Relaxed structures from a DFT study of a free-standing 0.46 nm thick (111) film of TiAl (P4/mmm); indices of the four-atom cell, 2 atomic layers

They can include metastable forms, forms that only their symmetry keeps from distorting, and reference structures, such as a clean host or a free molecule. Many lattices were held, and may come from another functional.

A film (2 Al and 2 Ti atoms), relaxed in PBEsol:
4
Lattice="2.8119 0 0 0 4.9412 0 0 0 17.3" pbc="T T F"
Al 0 0.047 7.47
Ti 1.406 2.486 7.595
Ti 1.406 4.055 9.705
Al 0 1.554 9.83

A film (2 Al and 2 Ti atoms), relaxed in r2SCAN:
4
Lattice="2.8119 0 0 0 4.9412 0 0 0 17.3" pbc="T T F"
Al 0 0.035 7.468
Ti 1.406 2.474 7.557
Ti 1.406 4.067 9.743
Al 0 1.565 9.832

A film (2 Al and 2 Ti atoms, net moment 3.2 μB), relaxed in r2SCAN:
4
Lattice="2.8119 0 0 0 4.9412 0 0 0 17.3" pbc="T T F"
Al 0 0.085 7.444
Ti 1.406 2.535 7.575
Ti 1.406 4.006 9.725
Al 0 1.515 9.856
